Relaxed surfaces of Zr3C7Ta6SnPb (P3m1)

Miller indices refer to the conventional cell with roughly a = 3.2 Å, c = 28.2 Å. A slab's termination, or an adsorbate's site, needn't be the most stable one. Unless it was free, the lattice is the bulk crystal's, which may come from another functional.

A (10-16) slab (35 C, 5 Pb, 5 Sn, 30 Ta and 15 Zr atoms), relaxed in r2SCAN with the first 30 atoms held:
90
Lattice="3.209 0 0 0 32.9948 0 0 0 26.259" pbc="T T F"
Pb 1.605 21.802 11.032
Ta 1.605 3.514 11.057
C 1.605 29.292 11.124
Ta 0 27.68 11.254
C 1.605 26.156 11.435
Zr 0 24.544 11.565
Zr 0 14.795 12.296
C 1.605 13.199 12.435
Ta 0 11.649 12.6
C 1.605 10.07 12.749
Zr 0 8.402 12.846
Sn 1.605 17.418 12.758
C 1.605 6.73 12.94
Ta 1.605 32.529 13.02
Ta 0 5.162 13.096
C 1.605 3.58 13.243
C 0 31.039 13.221
Pb 0 20.398 13.43
Ta 1.605 29.475 13.379
Ta 0 2.109 13.455
C 0 27.887 13.522
Ta 1.605 26.276 13.652
C 0 24.751 13.833
Zr 1.605 23.14 13.963
Zr 1.605 13.391 14.694
C 0 11.794 14.833
Ta 1.605 10.244 14.998
C 0 8.665 15.147
Zr 1.605 6.998 15.244
Sn 0 16.013 15.157
Zr 0 17.411 7.363
C 1.605 15.9 7.522
Sn 1.605 20.141 7.564
C 1.605 12.856 7.909
Ta 0 14.373 7.952
C 1.605 9.455 8.15
Zr 0 11.192 8.082
C 1.605 6.329 8.44
Pb 0 23.442 8.388
C 0 0.844 8.452
Ta 1.605 2.258 8.477
Ta 0 7.972 8.47
Ta 0 4.912 8.749
C 0 30.714 8.721
Ta 1.605 32.239 8.776
C 0 27.65 8.965
Zr 1.605 26.116 9.119
Ta 1.605 29.212 9.057
Zr 1.605 16.244 9.889
C 0 14.596 10.019
Sn 0 18.918 10.092
Ta 1.605 13.035 10.229
C 0 11.467 10.3
C 0 8.139 10.521
Zr 1.605 9.834 10.499
Ta 0 0.932 10.732
Ta 1.605 6.554 10.772
C 0 4.99 10.869
C 1.605 32.432 10.858
Ta 0 30.892 11.047
C 0 5.337 15.399
Ta 0 31.177 15.38
Ta 1.605 3.784 15.467
C 0 2.22 15.625
C 1.605 29.68 15.571
Ta 1.605 0.733 15.749
Ta 0 28.134 15.68
C 1.605 26.529 15.889
Ta 0 24.923 15.982
C 1.605 23.4 16.232
Pb 1.605 18.86 16.354
Zr 0 21.753 16.43
Zr 0 11.857 17.136
Ta 0 8.751 17.238
C 1.605 10.323 17.299
Zr 0 5.563 17.625
C 1.605 7.275 17.571
Ta 0 2.391 17.713
Sn 1.605 14.476 17.66
Ta 1.605 29.773 17.695
C 1.605 3.895 17.79
Ta 1.605 26.754 17.938
C 1.605 0.8 18.026
C 0 28.365 18.006
Ta 0 32.386 17.999
Ta 1.605 23.724 18.298
C 0 25.267 18.283
C 0 22.232 18.777
Zr 1.605 20.742 19.012
Pb 0 17.885 19.246
